Relaxed structures: Mg6As2BiSb

The As and Bi atoms of Mg6As2BiSb were arranged in different patterns on the sites that they share. All patterns used one cell of 20 atoms with 6 of these sites, and the atoms and the lattice relaxed.

Mg6As2BiSb (C2), relaxed in PBE:
{"group": "C2", "cell": {"a": 9.065, "b": 13.132, "c": 6.424, "beta": 134.54}, "sites": [["As", "2a", 0, 0.5722, 0], ["As", "2b", 0, 0.8021, 0.5], ["Bi", "2a", 0, 0.0475, 0], ["Mg", "4c", 0.2409, 0.4347, 0.4317], ["Mg", "4c", 0.2415, 0.6855, 0.4914], ["Mg", "4c", 0.2435, 0.6878, 0.9936], ["Sb", "2b", 0, 0.3186, 0.5]]}
